Relaxed surfaces of NaCuSnTe2 (Pnma)

Miller indices refer to the conventional cell with roughly a = 16.9 Å, b = 4.3 Å, c = 7.6 Å. A slab's termination, or an adsorbate's site, needn't be the most stable one. Unless it was free, the lattice is the bulk crystal's, which may come from another functional.

A (101) slab (8 Cu, 8 Na, 8 Sn and 16 Te atoms), relaxed in r2SCAN:
40
Lattice="4.3396 0 0 0 18.677 0 0 0 29.4564" pbc="T T F"
Sn 1.085 6.908 7.586
Te 3.255 8.58 8.689
Sn 3.255 12.451 8.992
Te 3.255 15.385 9.259
Na 1.085 17.674 9.576
Te 1.085 4.929 9.717
Cu 3.255 6.389 10.412
Cu 1.085 15 10.787
Na 1.085 8.954 11.012
Te 1.085 12.105 10.981
Te 3.255 0.425 11.317
Na 3.255 3.544 11.579
Cu 3.255 16.304 11.711
Cu 1.085 6.118 12.014
Te 3.255 7.458 12.844
Na 3.255 13.513 12.959
Te 1.085 15.864 13.259
Sn 1.085 0.151 13.386
Te 1.085 3.896 13.936
Sn 1.085 9.993 14.36
Sn 3.255 5.609 15.096
Te 3.255 11.705 15.521
Sn 3.255 15.451 16.071
Te 3.255 18.415 16.197
Na 1.085 2.089 16.497
Te 1.085 8.144 16.612
Cu 3.255 9.484 17.442
Cu 1.085 17.975 17.745
Na 1.085 12.058 17.877
Te 1.085 15.177 18.139
Na 3.255 6.648 18.444
Te 3.255 3.497 18.476
Cu 3.255 0.601 18.67
Cu 1.085 9.213 19.044
Te 3.255 10.673 19.739
Na 3.255 16.605 19.88
Te 1.085 0.216 20.198
Sn 1.085 3.151 20.464
Te 1.085 7.022 20.767
Sn 3.255 8.693 21.87

A (100) slab (4 Cu, 4 Na, 4 Sn and 8 Te atoms), relaxed in r2SCAN:
20
Lattice="4.3396 0 0 0 7.634 0 0 0 29.6707" pbc="T T F"
Te 3.255 6.281 7.368
Na 1.085 0.858 8.066
Sn 1.085 4.524 8.366
Cu 3.255 6.907 10.043
Te 3.255 1.901 10.108
Cu 1.085 0.617 11.05
Te 1.085 5.627 11.062
Sn 3.255 3.237 12.724
Na 3.255 6.79 13.155
Te 1.085 1.428 13.75
Te 3.255 5.245 15.921
Na 1.085 2.973 16.516
Sn 1.085 7.054 16.946
Te 3.255 1.81 18.609
Cu 3.255 4.434 18.621
Cu 1.085 3.09 19.628
Te 1.085 5.718 19.563
Sn 3.255 0.707 21.304
Na 3.255 4.675 21.605
Te 1.085 2.464 22.303

A (201) slab (8 Cu, 8 Na, 8 Sn and 16 Te atoms), relaxed in r2SCAN:
40
Lattice="4.3396 0 0 0 22.8838 0 0 0 25.2093" pbc="T T F"
Te 3.255 18.285 7.569
Na 1.085 20.682 7.699
Te 3.255 6.529 7.909
Na 3.255 3.187 8.268
Sn 3.255 15.425 8.366
Te 3.255 0.014 8.513
Sn 1.085 9.52 8.77
Cu 1.085 5.617 8.881
Cu 1.085 18.164 9.205
Te 3.255 11.496 9.359
Cu 3.255 19.536 9.808
Te 1.085 15.658 10.375
Te 1.085 3.595 10.48
Sn 1.085 0.062 10.578
Sn 3.255 5.828 10.797
Te 1.085 19.992 11.2
Na 1.085 12.594 11.381
Te 1.085 8.499 11.54
Cu 3.255 10.123 11.698
Na 3.255 17.578 11.833
Na 1.085 2.796 13.376
Cu 1.085 10.25 13.511
Te 3.255 11.875 13.67
Na 3.255 7.779 13.829
Te 3.255 0.382 14.009
Sn 1.085 14.546 14.412
Sn 3.255 20.311 14.631
Te 3.255 16.779 14.729
Te 3.255 4.715 14.834
Cu 1.085 0.838 15.402
Te 1.085 8.877 15.85
Cu 3.255 2.21 16.004
Cu 3.255 14.756 16.328
Sn 3.255 10.854 16.439
Te 1.085 20.36 16.697
Sn 1.085 4.949 16.844
Na 1.085 17.187 16.941
Te 1.085 13.844 17.3
Na 3.255 22.575 17.51
Te 1.085 2.089 17.64

A (001) slab (8 Cu, 8 Na, 8 Sn and 16 Te atoms), relaxed in r2SCAN with the first 24 atoms held:
40
Lattice="4.3396 0 0 0 17.0456 0 0 0 32.7849" pbc="T T F"
Te 1.085 13.882 12.14
Te 3.255 9.054 12.549
Te 3.255 0.531 12.602
Te 1.085 5.359 13.011
Na 1.085 11.148 13.678
Cu 1.085 8.078 13.797
Sn 3.255 14.936 13.924
Sn 1.085 2.109 15.044
Cu 3.255 8.968 15.171
Na 3.255 5.898 15.29
Te 3.255 11.687 15.957
Te 1.085 7.992 16.419
Te 1.085 16.515 16.366
Te 3.255 3.164 16.828
Na 3.255 14.421 17.495
Cu 3.255 0.445 17.614
Sn 1.085 10.632 17.741
Sn 3.255 6.414 18.861
Cu 1.085 16.6 18.988
Na 1.085 2.625 19.107
Te 1.085 13.882 19.774
Te 3.255 0.531 20.236
Te 3.255 9.054 20.183
Te 1.085 5.359 20.645
Sn 1.085 2.058 7.505
Te 1.085 16.467 8.738
Te 3.255 3.174 9.168
Cu 3.255 0.534 9.947
Na 3.255 14.585 10.002
Sn 3.255 6.441 11.283
Cu 1.085 16.641 11.33
Na 1.085 2.599 11.478
Na 1.085 11.122 21.307
Cu 1.085 8.118 21.455
Sn 3.255 14.964 21.502
Na 3.255 6.062 22.783
Cu 3.255 9.057 22.838
Te 3.255 11.696 23.617
Te 1.085 7.945 24.047
Sn 1.085 10.581 25.28
